Relaxed structures: Pt3Ni on amorphous SiO2

The learned potential PET-MAD made the oxide and the electrode by melting and quenching. DFT then relaxed the atoms toward forces of 0.1 eV/Å.

A periodic stack of oxide and electrode (Ni22O68Pt65Si34), relaxed in r2SCAN:
189
Lattice="10.5 0 0 0 10.5 0 0 0 26.3337" pbc="T T T"
O 3.642 1.854 0.134
Si 1.822 7.11 0.067
O 4.625 9.937 0.079
O 1.364 5.552 0.17
O 6.008 7.701 0.196
O 7.909 3.197 0.359
Si 4.541 8.366 0.485
O 8.364 8.954 0.486
Si 2.314 2.405 0.846
O 6.14 1.346 1.096
Si 7.352 7.856 1.092
O 8.217 6.47 1.278
O 1.381 8.075 1.284
Si 7.516 2.097 1.524
O 1.611 1.215 1.669
O 8.706 1.002 1.778
O 2.736 3.581 1.871
O 4.247 8.304 2.08
O 6.825 8.209 2.583
O 10.115 9.259 2.716
Si 8.457 5.944 2.776
Si 1.134 8.616 2.81
Si 9.345 0.169 3.046
O 7.197 2.794 2.967
O 9.496 4.688 3.122
Si 5.351 8.591 3.209
Si 1.53 0.963 3.272
Si 3.14 3.458 3.433
O 2.003 9.893 3.4
O 4.679 3.016 3.529
O 7.047 5.599 3.507
O 5.536 10.162 3.543
O 10.487 1.091 3.746
O 1.537 7.315 3.696
O 9.244 6.892 3.897
O 2.332 2.154 4.036
O 2.912 4.921 4.068
O 8.171 10.427 4.108
Si 6.117 2.828 4.189
Si 9.809 5.479 4.566
O 4.94 7.825 4.558
Si 2.086 6.166 4.734
Si 6.671 10.488 4.666
O 6.299 1.496 5.103
Si 7.095 5.362 5.126
O 0.719 5.405 5.246
O 6.274 4.003 5.3
O 8.654 5.058 5.67
O 6.565 9.35 5.81
O 6.694 6.658 5.939
O 2.867 6.775 5.955
Si 5.697 7.954 6.029
Ni 2.601 8.096 7.193
Pt 3.197 1.26 7.543
Ni 0.536 1.158 7.601
Pt 8.357 1.072 7.701
Pt 5.749 1.244 7.847
Ni 8.685 5.172 7.76
Pt 4.582 3.689 8.052
Pt 4.878 7.722 8.13
Pt 1.909 3.332 8.205
Pt 2.956 5.81 8.354
Pt 7.157 3.283 8.498
Pt 9.782 3.021 8.569
Pt 6.932 9.439 8.649
Pt 0.673 7.626 8.688
Pt 1.846 9.872 8.671
Pt 6.413 5.764 8.835
Pt 9.613 9.628 8.789
Ni 4.351 9.94 8.897
Pt 0.43 5.199 9.108
Ni 8.458 7.33 9.078
Ni 8.218 1.066 10.243
Pt 0.347 1.15 10.183
Pt 8.508 4.85 10.22
Ni 5.71 1.039 10.308
Pt 3.156 1.222 10.284
Pt 4.46 6.347 10.55
Pt 4.392 3.65 10.586
Ni 1.983 6.459 10.645
Pt 3.026 8.841 10.847
Pt 1.635 3.518 10.889
Pt 5.659 8.902 10.88
Ni 0.502 9.127 11.023
Pt 10.025 6.861 11.128
Pt 8.395 9.086 11.178
Pt 6.878 3.017 11.387
Pt 7.066 6.704 11.435
Pt 9.543 2.957 11.718
Pt 4.404 0.202 12.445
Ni 9.62 0.536 12.403
Pt 1.669 0.347 12.467
Pt 7.105 0.578 12.484
Ni 3.436 2.611 12.517
Pt 5.442 4.918 12.731
Pt 2.734 5.12 12.651
Ni 4.485 7.626 12.759
Ni 8.039 4.857 12.874
Pt 1.813 7.652 12.872
Pt 0.103 5.157 13.094
Ni 1.143 2.769 13.227
Ni 6.705 8.662 13.231
Ni 5.559 2.313 13.53
Pt 8.796 7.302 13.506
Ni 0.013 9.088 13.578
Pt 9.253 3.174 14.394
Pt 3.298 9.148 14.482
Pt 0.244 0.927 14.619
Pt 3.121 1.298 14.608
Pt 6.083 6.705 14.621
Pt 8.445 10.003 14.583
Pt 3.804 3.898 14.739
Pt 5.679 10.419 14.748
Pt 3.401 6.54 14.801
Ni 7.444 1.721 15.019
Pt 6.601 4.077 15.018
Pt 0.594 6.995 15.114
Ni 8.854 5.527 15.202
Pt 1.2 4.023 15.402
Ni 7.929 7.83 15.783
Pt 1.22 9.548 16.146
Pt 5.184 2.056 16.398
Pt 5.436 8.512 16.63
Pt 1.545 1.657 16.843
Pt 9.424 1.496 16.85
Pt 3.654 10.497 16.93
Pt 4.678 5.905 17.049
Pt 7.055 0.177 17.111
Pt 9.669 4.116 17.134
Pt 2.994 7.89 17.128
Ni 7.439 2.906 17.173
Pt 3.144 3.683 17.233
Pt 9.391 9.39 17.166
Pt 7.3 5.478 17.27
Pt 1.535 5.754 17.415
Pt 9.595 6.737 17.396
Pt 7.369 8.01 18.181
Ni 0.842 8.162 18.194
Pt 5.54 3.793 18.352
O 2.812 9.425 20.152
O 2.888 1.782 20.288
O 4.221 4.28 20.279
O 7.43 0.114 20.376
O 4.528 7.061 20.405
O 9.524 8.825 20.635
O 5.391 1.991 20.779
Si 4.047 8.573 20.842
Si 2.477 0.351 20.938
O 5.147 9.778 20.858
Si 3.98 2.785 20.97
O 0.872 0.333 21.098
Si 6.076 0.583 21.153
Si 4.483 5.633 21.222
Si 8.164 9.494 21.298
Si 10.43 9.695 21.723
O 7.086 8.491 21.997
O 5.802 5.207 22.124
O 3.201 5.637 22.224
O 3.252 0.334 22.396
O 3.553 8.296 22.369
O 9.086 10.309 22.423
O 3.498 3.098 22.493
O 6.611 0.81 22.674
O 0.738 8.781 22.762
Si 3.182 4.459 23.352
Si 3.657 9.569 23.363
Si 6.472 8.389 23.522
Si 5.859 5.401 23.781
O 5.228 9.447 23.839
O 5.778 6.999 23.856
Si 7.005 1.355 24.139
O 7.924 2.683 24.056
O 1.764 4.472 24.107
O 4.475 4.72 24.331
O 7.835 8.492 24.38
Si 0.989 8.947 24.352
O 2.487 9.605 24.503
O 7.134 4.952 24.687
O 5.587 1.541 24.901
O 1.051 7.503 25.03
O 10.229 9.71 25.039
O 7.879 0.417 25.122
Si 8.21 3.813 25.195
O 9.748 4.381 25.165
Si 8.639 9.527 25.328
Si 0.86 4.383 25.468
O 1.238 2.96 26.124
O 3.413 7.418 26.146
Si 5.005 1.021 26.326

A periodic stack of oxide and electrode (Ni22O68Pt65Si34), relaxed in r2SCAN:
189
Lattice="10.5 0 0 0 10.5 0 0 0 27.3015" pbc="T T T"
O 1.37 6.145 0.092
O 3.57 0.292 0.277
O 2.61 3.83 0.737
O 5.193 8.79 1
Si 6.588 7.997 1.122
O 9.952 7.78 1.168
Si 0.438 6.516 1.372
O 7.739 9.07 1.464
Si 4.169 9.936 1.481
O 10.107 5.135 1.604
O 1.602 1.572 2.002
O 9.965 10.324 2.028
Si 2.357 3.029 2.147
Si 9.21 8.893 2.103
O 2.903 9.121 2.093
O 6.441 6.844 2.287
O 4.925 0.525 2.424
O 9.801 2.532 2.512
O 1.347 6.99 2.643
Si 0.164 1.138 2.674
Si 10.288 4.06 2.808
O 3.725 2.77 2.963
O 3.879 6.776 2.978
O 1.392 3.946 3.079
Si 2.647 7.842 3.053
Si 5.365 7.162 3.453
Si 4.482 1.501 3.626
O 8.99 8.324 3.614
O 5.468 8.796 3.776
O 9.549 4.794 4.01
O 0.421 0.665 4.22
O 5.719 2.148 4.477
O 2.554 8.503 4.529
O 3.579 0.603 4.621
O 8.44 2.149 4.739
O 5.658 6.82 5.04
O 7.191 4.412 5.121
Si 6.985 2.785 5.19
Si 8.768 8.214 5.222
Si 8.713 5.031 5.351
Si 5.774 8.451 5.367
Si 3.119 9.759 5.4
Si 0.31 0.039 5.718
O 8.798 6.626 5.662
O 7.31 8.813 5.72
O 9.911 9.186 5.842
O 4.509 9.168 6.149
Si 9.009 2.359 6.293
O 1.814 10.214 6.259
O 9.45 3.958 6.416
O 10.102 1.234 6.609
O 7.385 2.341 6.782
Pt 0.257 4.777 8.412
Pt 4.522 9.484 8.56
Pt 4.45 1.631 8.701
Pt 6.74 2.908 8.884
Pt 6.979 5.6 8.939
Pt 6.982 8.269 8.963
Pt 4.589 4.324 9.054
Pt 2.234 3.035 9.188
Pt 4.751 6.931 9.347
Pt 9.19 6.955 9.291
Pt 2.257 0.269 9.442
Pt 6.703 0.361 9.354
Pt 10.385 1.944 9.353
Pt 2.485 5.759 9.407
Ni 2.651 8.256 9.656
Pt 9.154 10.031 9.78
Pt 8.813 3.979 9.957
Pt 0.484 8.389 10.697
Ni 4.095 2.652 10.934
Pt 0.316 5.619 10.873
Pt 4.551 10.372 10.935
Pt 8.112 1.567 11.25
Pt 6.436 3.755 11.318
Pt 0.618 0.609 11.441
Ni 6.606 6.357 11.366
Pt 7.072 9.017 11.466
Ni 10.482 3.052 11.648
Ni 4.454 5.327 11.627
Pt 2.288 4.037 11.799
Ni 2.355 6.853 11.787
Pt 8.937 7.12 11.94
Pt 4.63 7.875 11.932
Ni 2.461 9.369 11.887
Ni 5.633 1.527 12.318
Ni 2.91 1.291 12.501
Ni 9.416 9.619 12.561
Pt 8.679 4.521 12.677
Pt 0.604 5.31 13.435
Pt 7.249 0.179 13.537
Pt 9.48 1.622 13.543
Pt 4.269 3.2 13.545
Ni 7.144 2.838 13.688
Pt 6.173 5.281 13.662
Pt 4.518 10.121 13.673
Pt 1.376 2.776 13.947
Pt 3.326 5.612 13.897
Pt 1.152 10.347 13.873
Pt 7.603 8.029 14.003
Pt 2.416 8.054 14.008
Pt 10.318 7.797 14.184
Pt 5.079 7.607 14.565
Pt 8.581 5.821 14.977
Ni 9.726 3.553 15.208
Ni 9.128 9.757 15.15
Pt 5.529 1.63 15.261
Pt 2.882 1.253 15.56
Ni 8.03 1.349 15.703
Ni 2.798 3.881 15.765
Pt 0.171 1.233 15.936
Pt 0.694 5.66 15.92
Pt 6.433 9.591 15.877
Pt 7.234 3.783 16.004
Ni 3.669 9.343 15.966
Pt 5.047 5.328 16.191
Pt 2.917 6.896 16.339
Pt 1.107 9.089 16.256
Pt 9.451 7.524 17.007
Ni 7.251 6.308 17.114
Ni 5.212 7.763 17.164
Ni 4.679 0.491 17.311
Pt 0.896 3.442 17.493
Ni 9.262 10.134 17.508
Pt 5.223 2.974 17.604
Pt 9.215 4.912 17.646
Pt 9.024 2.293 17.817
Pt 6.97 0.751 18.081
Pt 2.892 2.008 18.149
Pt 7.412 8.593 18.149
Ni 0.657 0.844 18.325
Pt 3.14 4.647 18.302
Pt 2.727 9.947 18.343
Ni 7.185 4 18.529
Pt 0.907 6.039 18.521
Pt 5.469 5.793 18.772
Pt 0.54 8.674 18.771
Pt 3.136 7.388 18.87
Pt 5.131 9.27 19.078
O 0.076 3.209 20.308
O 5.959 5.708 21.114
O 4.84 0.89 21.226
O 2.387 2.254 21.218
Si 0.792 2.229 21.43
O 8.449 4.357 21.412
O 10.488 8.434 21.39
O 0.257 0.703 21.48
Si 10.066 4.238 21.487
O 0.146 5.747 21.708
Si 3.873 2.127 21.785
O 4.655 3.522 21.79
Si 7.436 5.529 21.882
O 8.295 6.892 21.908
Si 9.903 7.111 22.159
Si 0.131 9.816 22.289
Si 5.194 4.904 22.387
O 0.254 3.247 22.629
Si 4.814 0.211 22.728
O 4.07 9.278 22.848
O 6.633 4.931 23.205
O 1.444 9.623 23.219
O 9.239 9.785 23.158
O 3.804 1.421 23.276
O 4.028 5.549 23.266
O 6.201 0.263 23.557
O 10.05 7.434 23.771
Si 2.806 9.062 23.874
O 2.68 7.503 24.284
Si 9.105 8.648 24.342
O 10.378 1.525 24.634
O 7.667 7.933 24.551
Si 3.747 6.34 24.659
O 5.146 7.045 25.094
Si 6.315 0.427 25.181
O 3.173 9.879 25.206
O 7.788 1.01 25.567
Si 6.422 7.896 25.59
O 9.532 9.549 25.644
Si 9.389 0.694 25.69
O 5.039 1.29 25.703
O 3.151 5.295 25.761
O 6.083 9.46 25.822
O 2.319 1.752 25.857
Si 0.768 2.196 25.878
Si 3.536 0.71 26.04
O 0.88 3.812 26.083
Si 2.012 4.759 26.813
O 10.222 1.414 26.941
O 6.885 7.274 27.011

A periodic stack of oxide and electrode (Ni22O68Pt65Si34), relaxed in r2SCAN:
189
Lattice="10.5 0 0 0 10.5 0 0 0 27.6577" pbc="T T T"
Si 2.001 5.744 0.265
Si 0.474 9.964 0.31
O 10.197 2.546 0.404
O 10.408 8.494 0.575
O 0.485 5.911 0.832
Si 9.805 7.025 0.79
O 2.856 4.87 1.348
Si 2.948 3.236 1.428
O 5.439 8.743 1.381
O 0.454 0.37 1.651
Si 0.207 1.97 1.848
O 4.256 2.639 2.141
O 8.891 7.122 2.103
O 1.611 2.701 2.179
O 6.062 0.663 2.478
Si 5.862 9.549 2.721
O 9.56 2.199 2.966
Si 5.283 1.93 3.16
O 7.295 8.941 3.286
Si 8.429 7.77 3.502
O 4.504 9.392 3.634
O 6.207 3.112 3.777
O 7.696 6.585 4.31
O 9.848 8.057 4.338
O 2.114 0.467 4.361
O 4.534 1.276 4.45
O 9.287 4.389 4.392
Si 9.399 2.765 4.486
O 3.48 4.482 4.63
Si 3.648 10.413 4.587
O 1.26 6.046 4.946
O 0.26 2.324 5.209
Si 8.432 5.486 5.233
O 8.034 2.304 5.31
Si 6.67 3.252 5.342
Si 2.765 5.708 5.478
Si 0.181 7.184 5.471
Si 1.472 1.336 5.633
O 3.441 7.144 5.736
O 7.203 4.685 5.901
Si 3.715 3.52 5.996
O 3.523 9.675 6.019
O 2.703 2.296 6.141
O 5.279 3.103 6.214
O 9.488 6.302 6.188
O 1.107 8.121 6.454
O 0.962 0.32 6.736
Si 2.816 8.356 6.689
O 3.079 4.81 6.887
Pt 0.733 0.538 8.701
Ni 0.67 8.344 8.666
Pt 3.24 8.311 8.882
Pt 5.952 8.33 8.936
Pt 3.414 0.462 8.956
Pt 8.739 3.175 8.951
Pt 3.471 5.653 9.02
Pt 6.131 5.698 8.975
Pt 8.609 0.506 9.126
Pt 6.127 3.071 9.146
Pt 8.701 5.794 9.051
Pt 6.028 0.424 9.235
Pt 0.879 3.163 9.198
Pt 0.846 5.794 9.172
Pt 8.612 8.403 9.208
Pt 3.503 3.055 9.506
Pt 1.349 9.426 10.738
Pt 4.62 7.043 10.95
Pt 10.496 1.438 11.001
Ni 4.393 9.724 11.033
Pt 9.782 4.573 11.127
Pt 10.211 7.316 11.063
Pt 7.936 2.162 11.191
Ni 2.312 5.314 11.163
Ni 7.392 6.309 11.15
Pt 2.679 1.204 11.332
Pt 5.443 4.519 11.288
Pt 6.801 8.777 11.325
Ni 9.197 9.76 11.306
Pt 5.246 1.749 11.372
Ni 2.369 7.558 11.903
Pt 1.315 3.258 12.197
Ni 7.723 4.225 12.497
Ni 6.966 0.46 12.566
Ni 3.783 3.357 12.648
Pt 2.599 9.647 13.133
Pt 0.841 5.957 13.171
Pt 8.727 6.416 13.223
Pt 9.423 0.819 13.304
Pt 3.563 5.864 13.255
Pt 0.048 8.73 13.319
Pt 6.061 6.776 13.388
Pt 5.243 9.358 13.426
Pt 7.892 8.97 13.727
Pt 9.834 3.639 13.833
Pt 2.651 1.669 14.004
Pt 5.744 4.189 13.996
Pt 5.269 1.533 14.078
Ni 7.638 2.388 14.072
Ni 1.852 3.969 14.498
Ni 3.515 7.984 14.615
Ni 0.838 0.216 14.695
Pt 8.092 4.804 15.35
Pt 2.193 6.121 15.626
Pt 10.086 6.789 15.557
Pt 7.257 0.454 15.717
Pt 9.674 1.749 15.844
Pt 4.928 6.2 15.763
Pt 9.476 9.432 15.799
Pt 3.83 3.515 15.902
Pt 7.445 7.272 15.94
Pt 2.976 10.217 15.868
Pt 5.43 9.078 16.002
Ni 1.282 8.432 16.145
Ni 1.701 2.154 16.212
Pt 6.478 2.977 16.33
Pt 0.184 4.296 16.445
Ni 4.829 1.122 16.536
Ni 3.52 7.85 17.113
Ni 0.763 0.09 17.214
Pt 6.559 5.158 17.839
Pt 8.583 3.26 17.911
Pt 9.013 6.116 17.921
Pt 7.485 9.207 17.909
Ni 2.289 3.842 18.006
Ni 9.092 0.607 18.062
Ni 5.752 7.436 18.076
Pt 3.945 5.643 18.158
Pt 1.408 6.561 18.164
Pt 2.897 1.224 18.336
Pt 10.027 8.593 18.276
Pt 6.658 1.257 18.398
Pt 0.466 2.219 18.427
Pt 4.723 3.14 18.424
Pt 4.792 9.761 18.476
Pt 2.16 9.159 18.619
Ni 0.135 4.614 18.934
O 7.023 1.598 20.636
O 9.352 2.932 20.994
O 9.594 0.256 21.201
Si 8.591 1.529 21.284
O 10.053 8.068 21.372
O 0.026 5.318 21.52
O 5.436 0.168 22.149
Si 9.776 3.983 22.136
Si 6.343 1.509 22.19
Si 0.095 6.799 22.248
Si 9.845 9.473 22.196
O 7.887 1.54 22.769
O 1.584 7.178 22.79
O 8.487 4.503 22.993
O 5.521 2.569 23.12
O 3.406 9.094 23.103
O 8.48 9.356 23.051
O 0.706 9.608 23.12
O 0.209 3.155 23.178
Si 4.732 9.948 23.444
O 9.604 6.754 23.541
Si 1.927 8.583 23.56
O 5.963 9.046 24.039
Si 8.871 5.488 24.237
O 4.262 0.679 24.413
Si 7.54 9.404 24.351
Si 4.846 2.202 24.576
Si 0.022 3.242 24.792
O 7.541 0.362 25.024
O 3.79 3.336 25.011
O 10.03 4.757 25.117
O 7.583 5.896 25.111
O 1.97 8.345 25.171
O 9.403 2.297 25.441
O 8.158 8.401 25.441
O 1.373 2.741 25.476
O 5.852 2.128 25.84
Si 2.642 3.451 26.148
Si 7.693 7.081 26.227
Si 6.825 0.95 26.347
O 2.195 4.966 26.502
O 4.199 8.787 26.538
Si 2.63 8.517 26.648
O 10.061 0.203 26.859
Si 9.414 1.685 26.931
O 6.33 7.43 26.996
O 6.199 10.194 27.105
O 8.846 6.615 27.229
O 7.871 1.605 27.378
Si 5.534 8.776 27.431
O 1.97 9.791 27.391
O 3.019 2.71 27.537
O 2.516 7.234 27.623

A periodic stack of oxide and electrode (Ni22O68Pt65Si34), relaxed in r2SCAN:
189
Lattice="10.5 0 0 0 10.5 0 0 0 26.6565" pbc="T T T"
Si 1.38 2.699 0.01
Si 7.354 4.426 0.19
O 6.076 5.411 0.235
O 3.391 9.168 0.173
O 10.487 3.141 0.723
Si 4.583 5.819 0.706
O 8.675 5.12 0.811
O 8.273 9.45 1.002
O 2.552 2.587 1.087
O 7.109 3.084 1.052
O 0.701 5.607 1.341
Si 10.017 4.505 1.461
O 4.534 7.214 1.541
Si 3.455 8.42 1.631
O 4.03 4.671 1.683
O 1.992 7.837 1.98
O 4.925 2.21 2.093
Si 3.631 3.181 2.123
O 9.855 7.671 2.241
Si 0.768 6.882 2.345
Si 9.112 9.1 2.333
Si 6.427 2.683 2.454
O 10.283 10.171 2.621
O 3.842 9.467 2.788
O 9.793 4.263 3.061
O 7.326 1.551 3.196
O 1.048 1.701 3.507
O 6.317 3.964 3.476
O 3.066 3.287 3.633
O 8.063 9.231 3.563
O 0.909 6.221 3.836
O 7.447 6.707 3.818
Si 0.196 0.42 3.985
Si 0.029 4.939 4.348
Si 4.385 9.673 4.297
Si 7.16 8.218 4.414
O 4.812 0.718 4.496
Si 1.905 2.623 4.53
O 5.639 8.672 4.508
Si 7.968 1.523 4.705
O 9.412 0.926 4.79
O 0.967 3.847 5.089
Si 6.587 3.838 5.077
O 0.956 10.03 5.087
O 8.007 3.061 5.221
Si 7.959 6.237 5.321
O 9.428 5.572 5.373
O 3.322 9.453 5.482
O 2.422 1.613 5.686
O 5.427 2.933 5.732
O 6.999 0.749 5.755
O 6.794 5.237 5.85
Si 5.46 1.307 5.865
O 7.787 7.77 5.905
Si 2.179 10.486 6.107
Ni 0.994 6.516 7.108
O 4.778 0.896 7.25
Pt 2.164 10.407 8.383
Pt 2.319 2.517 8.616
Pt 2.479 5.167 8.64
Pt 10.191 5.154 8.646
Pt 5.009 7.646 8.635
Pt 2.414 7.821 8.598
Pt 10.137 7.895 8.644
Pt 10.175 2.469 8.673
Ni 4.991 5.076 8.726
Pt 7.53 5.118 8.658
Ni 7.58 7.794 8.726
Ni 5.028 10.26 8.722
Pt 5.153 2.414 8.779
Ni 7.627 2.466 8.819
Ni 10.187 10.434 8.779
Pt 7.573 10.455 8.772
Pt 3.588 1.099 10.577
Ni 3.668 6.518 10.634
Ni 3.65 9.072 10.564
Pt 6.208 9.182 10.627
Pt 1.118 9.269 10.646
Pt 8.873 1.235 10.725
Ni 1.03 1.277 10.678
Pt 6.279 3.762 10.663
Pt 1.05 3.853 10.68
Pt 3.694 3.913 10.661
Pt 8.914 3.863 10.691
Pt 6.227 6.439 10.65
Pt 8.915 6.518 10.718
Pt 1.063 6.564 10.689
Pt 8.923 9.138 10.729
Pt 4.934 7.797 12.573
Pt 2.316 7.984 12.628
Pt 4.977 10.47 12.601
Pt 2.347 2.536 12.677
Pt 7.602 2.479 12.738
Pt 4.989 2.59 12.658
Ni 4.975 5.208 12.69
Pt 7.617 5.183 12.718
Pt 2.378 5.268 12.66
Ni 10.247 5.29 12.714
Pt 7.63 7.897 12.736
Ni 10.233 7.861 12.709
Ni 7.61 10.449 12.711
Pt 10.288 10.447 12.72
Ni 2.353 10.492 12.653
Pt 10.213 2.643 12.751
Ni 3.693 9.202 14.514
Ni 1.085 9.263 14.633
Pt 3.661 1.19 14.7
Pt 3.665 3.958 14.744
Pt 6.304 6.554 14.742
Pt 1.036 6.685 14.66
Pt 3.694 6.662 14.67
Pt 8.927 9.341 14.746
Pt 6.39 1.248 14.781
Pt 0.993 1.259 14.767
Ni 8.932 1.36 14.787
Pt 6.327 3.908 14.784
Pt 1.015 4 14.789
Pt 8.958 6.598 14.751
Pt 6.213 9.16 14.783
Pt 8.922 3.952 14.86
Pt 2.558 8.29 16.444
Ni 7.65 7.945 16.479
Pt 10.341 8.178 16.606
Ni 7.616 2.616 16.715
Ni 7.681 5.181 16.747
Pt 5.053 5.255 16.747
Ni 10.256 5.267 16.727
Pt 2.298 2.616 16.845
Pt 4.982 2.642 16.799
Pt 2.355 5.267 16.802
Pt 10.149 2.672 16.851
Pt 1.072 0.252 17.226
Pt 8.944 0.361 17.163
Pt 3.683 0.366 17.294
Pt 5.13 8.756 17.319
Pt 6.336 0.52 17.364
Pt 6.419 6.714 18.345
Pt 8.987 6.722 18.378
Pt 3.75 6.861 18.44
Pt 1.116 6.854 18.483
Pt 7.598 9.11 18.612
Ni 2.406 9.123 18.693
Pt 10.274 9.176 18.974
O 4.799 4.287 19.726
O 7.374 3.56 20.635
O 2.479 2.596 20.702
O 10.222 3.646 20.737
Si 3.604 3.829 20.797
Si 5.959 4.338 20.943
O 2.33 4.901 20.994
O 8.947 1.463 21.327
Si 8.78 3.087 21.345
Si 1.28 3.632 21.263
O 10.333 9.592 21.31
O 6.312 5.842 21.472
O 8.432 7.442 21.553
O 4.803 3.679 21.959
Si 9.639 0.343 22.236
Si 9.48 8.463 22.22
Si 7.194 6.806 22.424
O 1.129 3.393 22.859
O 8.559 3.499 22.885
O 8.675 9.72 22.948
O 6.414 8.06 23.098
O 10.405 7.66 23.273
O 0.066 0.969 23.407
O 7.837 5.94 23.621
O 2.172 5.541 23.813
Si 1.122 4.357 24.141
Si 8.555 4.573 24.085
O 10.104 4.848 24.447
O 3.09 7.895 24.435
Si 6.097 8.896 24.449
O 4.751 9.871 24.387
Si 0.179 8.034 24.844
Si 0.308 0.445 24.945
O 0.934 9.467 24.852
Si 2.52 6.52 25.037
O 7.213 9.749 25.193
O 7.712 3.997 25.326
Si 4.022 8.796 25.391
O 1.719 3.757 25.503
O 1.068 6.958 25.639
O 5.417 7.914 25.579
O 9.273 8.2 25.612
O 9.414 0.375 25.75
O 1.287 1.319 25.844
O 3.527 5.922 26.131
Si 8.526 9.568 26.075

A periodic stack of oxide and electrode (Ni22O68Pt65Si34), relaxed in r2SCAN:
189
Lattice="10.5 0 0 0 10.5 0 0 0 27.3711" pbc="T T T"
O 5.649 4.674 0.019
Si 0.686 6.307 0.207
O 1.298 2.029 0.406
Si 0.361 3.366 0.622
O 4.562 8.257 0.625
O 7.426 9.772 0.627
O 0.898 4.857 0.916
O 0.855 9.962 0.909
O 0.241 7.418 1.311
Si 5.596 5.364 1.468
O 6.845 6.471 1.609
O 4.115 5.976 1.731
O 9.842 3.116 1.871
Si 3.932 7.594 1.951
Si 0.948 8.733 1.971
O 6.346 0.941 2.147
Si 7.507 10.266 2.127
O 2.468 8.223 2.235
O 8.953 0.42 2.484
O 6.211 4.526 2.771
Si 7.336 5.742 3.017
O 8.872 5.261 3.089
O 4.822 7.917 3.236
O 7.269 9.05 3.19
Si 9.68 3.872 3.304
O 0.245 9.284 3.353
Si 5.68 1.249 3.565
Si 9.988 0.196 3.734
O 4.312 2.052 3.863
O 0.636 1.321 3.996
O 0.615 3.946 4.064
Si 6.183 8.155 4.054
O 6.988 6.728 4.249
O 5.34 10.285 4.164
O 8.829 3.018 4.37
O 6.754 1.828 4.573
Si 0.881 2.615 5.007
O 8.998 0.413 5.051
Si 8.205 1.835 5.256
Si 3.777 1.85 5.404
O 2.431 2.667 5.45
O 5.681 8.465 5.623
Si 5.123 9.991 5.755
O 3.668 0.271 5.895
O 0.037 2.511 6.37
O 4.862 2.513 6.482
O 6.084 0.271 6.8
O 7.704 2.204 6.799
Si 6.135 1.84 7.412
Pt 7.328 5.565 7.377
Pt 9.902 5.355 7.948
Ni 0.647 3.131 7.996
Pt 2.001 5.418 8.124
Pt 3.599 3.395 8.167
Pt 8.555 7.692 8.238
Ni 8.559 3.196 8.276
Pt 0.691 7.654 8.335
Pt 3.302 7.663 8.313
Pt 5.912 7.465 8.555
Pt 6.183 3.913 8.947
Ni 4.587 9.714 9.106
Ni 9.828 9.716 9.126
Pt 1.959 9.682 9.203
Pt 7.186 9.692 9.165
Ni 4.208 5.563 9.388
Pt 5.881 1.443 9.744
Pt 0.619 1.337 9.773
Pt 3.289 1.352 9.809
Ni 8.214 5.609 9.77
Pt 8.515 1.335 9.952
Pt 2.05 3.659 10.223
Pt 9.823 3.667 10.325
Ni 0.712 5.889 10.305
Pt 9.528 7.666 10.648
Pt 4.338 7.838 10.755
Pt 6.182 6.019 10.956
Pt 4.638 3.683 11.194
Ni 5.642 9.94 11.357
Pt 7.411 3.781 11.537
Pt 2.874 5.808 11.641
Pt 8.144 9.657 11.634
Pt 0.359 9.855 11.562
Pt 3.063 10.013 11.669
Ni 9.256 5.591 11.976
Ni 1.893 1.842 12.148
Pt 6.971 1.368 12.396
Ni 4.428 1.564 12.367
Pt 9.803 1.811 12.378
Pt 0.859 4.277 12.507
Pt 0.772 7.24 12.596
Pt 6.347 7.872 12.749
Ni 8.862 7.716 13.212
Pt 3.388 7.857 13.284
Pt 4.893 5.593 13.42
Ni 7.397 5.591 13.441
Ni 5.823 3.263 13.663
Pt 3.179 3.497 13.699
Ni 1.479 9.462 13.679
Pt 4.981 9.995 13.748
Pt 9.416 10.182 13.929
Pt 8.364 3.258 14.121
Pt 2.868 0.956 14.345
Ni 2.114 5.925 14.328
Pt 9.976 5.452 14.468
Pt 0.604 2.641 14.608
Ni 7.22 9.172 14.665
Pt 6.985 1.088 14.991
Pt 5.314 7.448 15.34
Pt 0.435 7.867 15.271
Pt 8.012 7.017 15.458
Pt 4.725 2.275 15.691
Pt 2.947 8.975 15.671
Pt 0.794 0.194 15.787
Pt 6.575 4.699 15.766
Pt 3.876 4.913 15.898
Ni 9.181 1.596 16.062
Ni 9.049 9.286 16.221
Pt 5.408 9.924 16.348
Pt 1.277 4.566 16.387
Pt 9.107 4.152 16.658
Ni 7.138 2.589 17.033
Ni 0.652 2.327 17.23
Pt 2.42 6.772 17.244
Pt 10.292 6.46 17.458
Pt 2.999 2.976 17.596
Pt 7.601 0.295 17.716
Pt 5 6.499 17.787
Ni 1.025 8.765 17.757
Pt 7.663 6.22 17.903
Pt 2.306 0.5 18.004
Pt 5.376 3.951 18.077
Pt 10.153 0.284 18.2
Pt 4.946 1.244 18.163
Pt 3.807 8.843 18.22
Pt 6.406 8.546 18.424
Pt 8.994 8.465 18.472
O 8.738 4.488 20.106
O 0.648 5.82 20.446
O 0.692 3.097 20.477
Si 10.296 4.436 20.72
O 1.901 0.674 21.458
O 1.916 8.306 21.479
Si 8.159 4.827 21.648
Si 0.99 2.036 21.707
Si 1.348 6.737 21.652
O 8.063 6.443 21.757
O 9 8.87 21.816
O 9.999 1.3 21.887
O 6.83 4.125 22.23
O 2.493 5.69 22.171
O 9.636 4.378 22.264
Si 1.791 9.753 22.307
Si 9.479 10.328 22.45
Si 9.071 7.415 22.586
O 0.116 6.939 22.66
O 1.762 3.079 22.796
O 4.275 3.861 23.066
O 0.368 9.812 23.131
O 8.097 0.172 23.189
Si 2.728 4.399 23.163
Si 5.841 3.59 23.433
O 2.834 9.922 23.532
O 6.205 2.008 23.673
O 8.626 7.217 24.126
Si 7.493 1.204 24.25
O 8.701 2.241 24.62
O 2.472 5.15 24.623
O 6.166 4.342 24.816
O 1.931 7.918 24.839
Si 2.401 9.49 25.044
Si 2.666 6.566 25.425
O 7.218 0.342 25.595
O 4.242 6.935 25.599
Si 8.797 6.981 25.716
O 1.371 0.021 25.799
O 3.748 9.517 25.926
O 6.203 8.53 25.984
Si 8.993 2.452 26.197
O 7.705 5.878 26.201
O 8.721 8.52 26.243
Si 6.824 4.523 26.279
O 10.187 6.389 26.306
Si 4.686 8.289 26.393
Si 7.427 9.467 26.441
O 10.139 3.528 26.54
O 7.628 3.17 26.741
O 9.613 1.044 26.82
O 2.159 6.538 26.961
Si 0.681 0.618 27.163
